Relaxed structures from a DFT study of SiHBr adsorbed on Mo(321)

They can include metastable forms and reference structures, such as a clean host or a free molecule. Learned potentials proposed many of the starting structures, and made any amorphous part.

A slab (BrHMo66Si), relaxed in rev-vdW-DF2 with the first 30 atoms held:
69
Lattice="9.9571 0 0 -1.9914 11.1768 0 0 0 25" pbc="T T F"
Mo 0 0 6
Mo 7.966 1.863 6
Mo 5.974 3.726 6
Mo 3.983 5.588 6
Mo 1.991 7.451 6
Mo 0 9.314 6
Mo 2.987 0.532 6.841
Mo 0.996 2.395 6.841
Mo 8.961 4.258 6.841
Mo 6.97 6.121 6.841
Mo 4.978 7.983 6.841
Mo 2.987 9.846 6.841
Mo 5.974 1.065 7.683
Mo 3.983 2.927 7.683
Mo 1.991 4.79 7.683
Mo 0 6.653 7.683
Mo 7.966 8.516 7.683
Mo 5.974 10.379 7.683
Mo 8.961 1.597 8.525
Mo 6.97 3.46 8.525
Mo 4.978 5.322 8.525
Mo 2.987 7.185 8.525
Mo 0.996 9.048 8.525
Mo -0.996 10.911 8.525
Mo 3.983 0.266 9.366
Mo 1.991 2.129 9.366
Mo 0 3.992 9.366
Mo 7.966 5.854 9.366
Mo 5.974 7.717 9.366
Mo 3.983 9.58 9.366
Mo 6.989 0.795 10.222
Mo 5 2.651 10.215
Mo 2.995 4.514 10.202
Mo 1.011 6.379 10.221
Mo -0.977 8.258 10.207
Mo 6.991 10.11 10.219
Mo 0.04 1.31 11.068
Mo 8.011 3.178 11.075
Mo 6.009 5.026 11.055
Mo 4.027 6.892 11.072
Mo 2.034 8.759 11.067
Mo 0.041 10.621 11.071
Mo -0.978 5.605 11.845
Mo 3.014 1.836 11.876
Mo 1.011 3.726 11.926
Mo 7.002 7.43 11.914
Mo 5.013 9.284 11.915
Mo 3.022 11.152 11.921
Mo 3.947 4.245 12.686
Mo 7.997 0.514 12.778
Mo 6.016 2.368 12.786
Mo 1.976 6.118 12.756
Mo 0.012 7.964 12.768
Mo 7.985 9.838 12.768
Mo 1.016 1.108 13.488
Mo 8.973 2.959 13.469
Mo 6.99 4.805 13.513
Mo 4.932 6.662 13.536
Mo 2.96 8.51 13.477
Mo 0.965 10.393 13.489
Mo 7.971 7.163 14.23
Mo 5.938 9.025 14.225
Mo 3.96 10.871 14.248
Mo 4.03 1.584 14.299
Mo 2.002 3.431 14.29
Mo -0.016 5.36 14.299
Si 5.12 3.862 14.88
H 4.838 2.485 15.799
Br 1.144 4.579 16.475

A slab (BrHMo66Si), relaxed in rev-vdW-DF2 with the first 30 atoms held:
69
Lattice="9.9571 0 0 -1.9914 11.1768 0 0 0 25" pbc="T T F"
Mo 0 0 6
Mo 7.966 1.863 6
Mo 5.974 3.726 6
Mo 3.983 5.588 6
Mo 1.991 7.451 6
Mo 0 9.314 6
Mo 2.987 0.532 6.841
Mo 0.996 2.395 6.841
Mo 8.961 4.258 6.841
Mo 6.97 6.121 6.841
Mo 4.978 7.983 6.841
Mo 2.987 9.846 6.841
Mo 5.974 1.065 7.683
Mo 3.983 2.927 7.683
Mo 1.991 4.79 7.683
Mo 0 6.653 7.683
Mo 7.966 8.516 7.683
Mo 5.974 10.379 7.683
Mo 8.961 1.597 8.525
Mo 6.97 3.46 8.525
Mo 4.978 5.322 8.525
Mo 2.987 7.185 8.525
Mo 0.996 9.048 8.525
Mo -0.996 10.911 8.525
Mo 3.983 0.266 9.366
Mo 1.991 2.129 9.366
Mo 0 3.992 9.366
Mo 7.966 5.854 9.366
Mo 5.974 7.717 9.366
Mo 3.983 9.58 9.366
Mo 6.988 0.79 10.215
Mo 4.998 2.655 10.213
Mo 3.006 4.516 10.216
Mo 1.014 6.381 10.226
Mo -0.971 8.236 10.219
Mo 6.987 10.105 10.197
Mo 0.049 10.614 11.046
Mo 0.046 1.31 11.075
Mo 8.007 3.175 11.063
Mo 6.013 5.033 11.068
Mo 4.023 6.892 11.07
Mo 2.034 8.761 11.078
Mo 3.023 1.834 11.919
Mo 1.034 3.697 11.908
Mo -0.956 5.556 11.915
Mo 7.008 7.42 11.902
Mo 5.002 9.294 11.905
Mo 3.03 11.167 11.908
Mo 7.945 9.841 12.688
Mo 7.966 0.533 12.751
Mo 5.99 2.399 12.776
Mo 4.013 4.249 12.767
Mo 2.031 6.099 12.787
Mo 0.036 7.939 12.809
Mo 0.95 1.093 13.518
Mo 8.923 2.94 13.487
Mo 6.944 4.807 13.495
Mo 4.983 6.674 13.491
Mo 3.008 8.512 13.479
Mo 1.021 10.378 13.556
Mo 3.977 1.619 14.235
Mo 1.965 3.422 14.227
Mo -0.021 5.276 14.249
Mo 5.941 9.071 14.22
Mo 3.989 10.911 14.225
Mo 8.029 7.11 14.31
Si -0.903 9.497 14.822
H 0.57 9.996 15.402
Br 8.27 8.31 16.802

A slab (BrHMo66Si), relaxed in rev-vdW-DF2 with the first 30 atoms held:
69
Lattice="9.9571 0 0 -1.9914 11.1768 0 0 0 25" pbc="T T F"
Mo 0 0 6
Mo 7.966 1.863 6
Mo 5.974 3.726 6
Mo 3.983 5.588 6
Mo 1.991 7.451 6
Mo 0 9.314 6
Mo 2.987 0.532 6.841
Mo 0.996 2.395 6.841
Mo 8.961 4.258 6.841
Mo 6.97 6.121 6.841
Mo 4.978 7.983 6.841
Mo 2.987 9.846 6.841
Mo 5.974 1.065 7.683
Mo 3.983 2.927 7.683
Mo 1.991 4.79 7.683
Mo 0 6.653 7.683
Mo 7.966 8.516 7.683
Mo 5.974 10.379 7.683
Mo 8.961 1.597 8.525
Mo 6.97 3.46 8.525
Mo 4.978 5.322 8.525
Mo 2.987 7.185 8.525
Mo 0.996 9.048 8.525
Mo -0.996 10.911 8.525
Mo 3.983 0.266 9.366
Mo 1.991 2.129 9.366
Mo 0 3.992 9.366
Mo 7.966 5.854 9.366
Mo 5.974 7.717 9.366
Mo 3.983 9.58 9.366
Mo 6.988 0.791 10.232
Mo 5.001 2.648 10.216
Mo 2.998 4.527 10.18
Mo 1.013 6.386 10.222
Mo -0.98 8.254 10.21
Mo 6.995 10.111 10.223
Mo 2.024 8.768 11.039
Mo 0.041 1.314 11.07
Mo 8.006 3.171 11.075
Mo 6.014 5.041 11.062
Mo 4.028 6.902 11.073
Mo 0.045 10.627 11.076
Mo 3.007 1.855 11.873
Mo 1.026 3.716 11.891
Mo -0.952 5.58 11.884
Mo 7.003 7.431 11.937
Mo 5.02 9.284 11.91
Mo 3.027 11.157 11.934
Mo 3.952 4.267 12.646
Mo 1.984 6.126 12.725
Mo 7.996 0.502 12.8
Mo 6.015 2.37 12.826
Mo 0.013 7.99 12.772
Mo 8.008 9.864 12.763
Mo 1.016 1.135 13.502
Mo 8.978 2.945 13.493
Mo 6.974 4.795 13.523
Mo 2.963 8.527 13.47
Mo 0.979 10.395 13.465
Mo 4.951 6.586 13.606
Mo -0.009 5.299 14.199
Mo 7.982 7.178 14.229
Mo 5.969 9.022 14.215
Mo 4.019 1.644 14.33
Mo 2.062 3.462 14.27
Mo 3.913 10.931 14.296
Si 5.006 3.942 14.904
H 4.899 0.619 15.654
Br 4.128 7.917 15.867
